Relaxed structures from a DFT study of HfCl4 adsorbed on GaN(0001), with OH on three in four of the top Ga atoms and H2O on the rest

They can include metastable forms and reference structures, such as a clean host or a free molecule. Learned potentials proposed many of the starting structures, and made any amorphous part.

A slab (Cl4Ga48H24HfN48O12), relaxed in r2SCAN+rVV10 with the first 57 atoms held:
137
Lattice="11.0056 0 0 -5.5028 9.5311 0 0 0 33" pbc="T T F"
H 1.828 0.011 5
H -0.904 1.588 5.001
H 1.827 3.166 5.001
H 7.331 3.188 5
H 4.599 4.765 5.001
H 7.33 6.343 5
H 1.828 6.365 5.001
H -0.904 7.942 5.001
H 1.827 9.52 5.001
N 7.339 0.003 6.021
N 4.586 1.588 5.954
N 10.085 1.588 6.021
N 1.836 3.18 6.021
N 7.339 3.174 6.02
N -0.917 4.766 5.954
N 4.582 4.765 6.021
N -3.667 6.357 6.02
N 1.836 6.351 6.021
N -0.921 7.942 6.021
N 4.586 7.942 5.954
N -3.667 9.528 6.02
Ga 3.708 0.068 6.604
Ga 0.917 1.588 6.64
Ga 6.341 1.589 6.604
Ga 3.708 3.109 6.604
Ga -1.795 3.245 6.604
Ga 0.839 4.766 6.604
Ga 6.42 4.765 6.64
Ga -1.795 6.286 6.604
Ga 3.708 6.422 6.604
Ga 0.917 7.942 6.64
Ga 6.342 7.943 6.604
Ga 3.708 9.463 6.603
N 3.668 0 8.56
N 9.171 0 8.56
N 0.917 1.589 8.56
N 6.42 1.589 8.56
N -1.834 3.177 8.56
N 3.668 3.177 8.56
N 0.917 4.766 8.56
N 6.42 4.766 8.56
N -1.834 6.354 8.56
N 3.668 6.354 8.56
N -4.586 7.943 8.56
N 0.917 7.943 8.56
Ga 1.834 0 9.198
Ga 7.337 0 9.198
Ga -0.917 1.589 9.198
Ga 4.586 1.589 9.198
Ga 1.834 3.177 9.198
Ga 7.337 3.177 9.198
Ga -0.917 4.766 9.198
Ga 4.586 4.766 9.198
Ga -3.668 6.354 9.198
Ga 1.834 6.354 9.198
Ga -0.917 7.943 9.198
Ga 4.586 7.943 9.198
N -0.921 1.593 11.142
N 4.579 1.59 11.135
N 1.833 3.171 11.143
N 7.337 3.188 11.137
N -0.916 4.76 11.139
N 4.577 4.769 11.139
N -3.666 6.359 11.143
N 1.833 6.362 11.144
N -0.913 7.938 11.14
N 4.602 7.944 11.149
N -3.67 9.526 11.144
N 1.831 9.517 11.135
Ga 6.419 1.586 11.747
Ga 0.914 1.578 11.784
Ga -1.836 3.183 11.796
Ga 3.668 3.178 11.782
Ga 0.916 4.769 11.781
Ga 6.412 4.779 11.777
Ga -1.828 6.347 11.798
Ga 3.669 6.367 11.791
Ga -4.573 7.94 11.829
Ga 0.908 7.938 11.813
Ga -1.832 9.524 11.787
Ga 3.669 9.527 11.774
N 3.68 -0.001 13.718
N 9.167 0.003 13.711
N 0.902 1.58 13.724
N 6.417 1.583 13.667
N 3.666 3.179 13.75
N 0.924 4.765 13.715
N 6.393 4.779 13.707
N -1.813 6.332 13.725
N 3.676 6.373 13.735
N 9.151 3.182 13.765
N -4.557 7.938 13.801
N 0.911 7.941 13.774
Ga 7.33 0.018 14.32
Ga 4.606 1.576 14.325
Ga 10.071 1.591 14.326
Ga 1.822 3.174 14.299
Ga 7.29 3.176 14.302
Ga 4.585 4.778 14.337
Ga 1.863 0.012 14.41
Ga -0.904 4.77 14.413
Ga -3.635 6.319 14.414
Ga 1.838 6.351 14.378
Ga -0.937 7.932 14.422
Ga 4.592 7.957 14.389
O 6.89 3.144 16.103
O 7.26 0.283 16.168
O 1.982 0.491 16.182
O 10.147 1.376 16.227
O 4.807 1.619 16.164
O 1.677 3.092 16.218
O -0.458 4.498 16.183
O 4.33 5.064 16.213
O 7.446 5.883 16.18
O 2.091 6.207 16.197
O -1.293 7.702 16.182
O 4.425 8.357 16.182
H 10.1 0.385 16.444
H 0.793 3.557 16.425
H 3.388 5.455 16.405
H 1.666 2.124 16.48
H 7.166 4.002 16.493
H 4.045 1.228 16.625
H -2.857 6.4 16.607
H 1.294 5.946 16.679
H 2.292 9.167 16.662
H -1.18 4.375 16.822
H 4.749 7.714 16.821
H -0.924 8.305 16.848
H -3.142 9.371 16.787
H 9.616 1.908 16.905
H 4.664 4.491 16.951
Hf 6.447 1.645 17.679
Cl 8.681 2.93 18.26
Cl 4.564 0.267 18.592
Cl 5.348 3.567 18.703
Cl 7.7 0.046 19.012

A slab (Ga48H24N48O12), relaxed in r2SCAN+rVV10 with the first 57 atoms held:
132
Lattice="11.0056 0 0 -5.5028 9.5311 0 0 0 29" pbc="T T F"
H 1.828 0.011 5
H -0.904 1.588 5.001
H 1.827 3.166 5.001
H 7.331 3.188 5
H 4.599 4.765 5.001
H 7.33 6.343 5
H 1.828 6.365 5.001
H -0.904 7.942 5.001
H 1.827 9.52 5.001
N 7.339 0.003 6.021
N 4.586 1.588 5.954
N 10.085 1.588 6.021
N 1.836 3.18 6.021
N 7.339 3.174 6.02
N -0.917 4.766 5.954
N 4.582 4.765 6.021
N -3.667 6.357 6.02
N 1.836 6.351 6.021
N -0.921 7.942 6.021
N 4.586 7.942 5.954
N -3.667 9.528 6.02
Ga 3.708 0.068 6.604
Ga 0.917 1.588 6.64
Ga 6.341 1.589 6.604
Ga 3.708 3.109 6.604
Ga -1.795 3.245 6.604
Ga 0.839 4.766 6.604
Ga 6.42 4.765 6.64
Ga -1.795 6.286 6.604
Ga 3.708 6.422 6.604
Ga 0.917 7.942 6.64
Ga 6.342 7.943 6.604
Ga 3.708 9.463 6.603
N 3.668 0 8.56
N 9.171 0 8.56
N 0.917 1.589 8.56
N 6.42 1.589 8.56
N -1.834 3.177 8.56
N 3.668 3.177 8.56
N 0.917 4.766 8.56
N 6.42 4.766 8.56
N -1.834 6.354 8.56
N 3.668 6.354 8.56
N -4.586 7.943 8.56
N 0.917 7.943 8.56
Ga 1.834 0 9.198
Ga 7.337 0 9.198
Ga -0.917 1.589 9.198
Ga 4.586 1.589 9.198
Ga 1.834 3.177 9.198
Ga 7.337 3.177 9.198
Ga -0.917 4.766 9.198
Ga 4.586 4.766 9.198
Ga -3.668 6.354 9.198
Ga 1.834 6.354 9.198
Ga -0.917 7.943 9.198
Ga 4.586 7.943 9.198
N 4.592 1.591 11.139
N 10.08 1.585 11.132
N 1.83 3.171 11.134
N 7.332 3.185 11.144
N -0.918 4.774 11.138
N 1.842 6.36 11.14
N -0.92 7.939 11.146
N 4.593 7.945 11.14
N -3.661 9.53 11.135
N 1.818 9.522 11.136
N 4.593 4.77 11.154
N 7.336 6.347 11.154
Ga 3.677 0.005 11.795
Ga 0.91 1.575 11.761
Ga 6.425 1.588 11.795
Ga -1.835 3.186 11.77
Ga 3.669 3.172 11.768
Ga 0.917 4.771 11.767
Ga 6.426 4.767 11.825
Ga -1.836 6.354 11.816
Ga 3.676 6.367 11.793
Ga -4.577 7.945 11.799
Ga 0.909 7.935 11.807
Ga 3.65 9.522 11.769
N 3.685 0.02 13.733
N 0.893 1.577 13.7
N 6.431 1.59 13.731
N -1.827 3.185 13.703
N 3.652 3.178 13.716
N 0.931 4.766 13.701
N 0.91 7.917 13.749
N -4.566 7.959 13.737
N 3.635 9.526 13.701
N 6.418 4.761 13.803
N -1.829 6.341 13.768
N 3.691 6.381 13.751
Ga 10.063 1.582 14.257
Ga 1.815 3.169 14.266
Ga 4.571 4.77 14.312
Ga 1.852 0.014 14.376
Ga 4.601 1.607 14.379
Ga 7.362 3.161 14.4
Ga -0.894 4.755 14.373
Ga 1.847 6.346 14.372
Ga -3.66 6.37 14.447
Ga -0.922 7.946 14.41
Ga 4.608 7.985 14.373
Ga 1.809 9.521 14.392
O 1.869 0.439 16.177
O 9.918 1.425 16.189
O 4.707 2.056 16.17
O 1.654 2.989 16.19
O 7.83 3.07 16.187
O -0.526 4.505 16.174
O 4.252 4.717 16.226
O 2.055 6.091 16.196
O -1.133 8.034 16.226
O 4.568 8.365 16.182
O 1.595 9.523 16.216
O 7.233 6.502 16.252
H 9.936 0.422 16.38
H 9.042 1.845 16.428
H 1.695 1.973 16.37
H 0.765 3.389 16.418
H 3.353 5.171 16.404
H 4.256 3.764 16.497
H 2.635 0.027 16.604
H 5.295 1.45 16.641
H 1.23 5.764 16.585
H -2.961 6.889 16.61
H 5.318 7.951 16.635
H -0.325 8.389 16.622
H 2.114 8.817 16.625
H -1.346 4.322 16.653
H 7.072 3.071 16.78
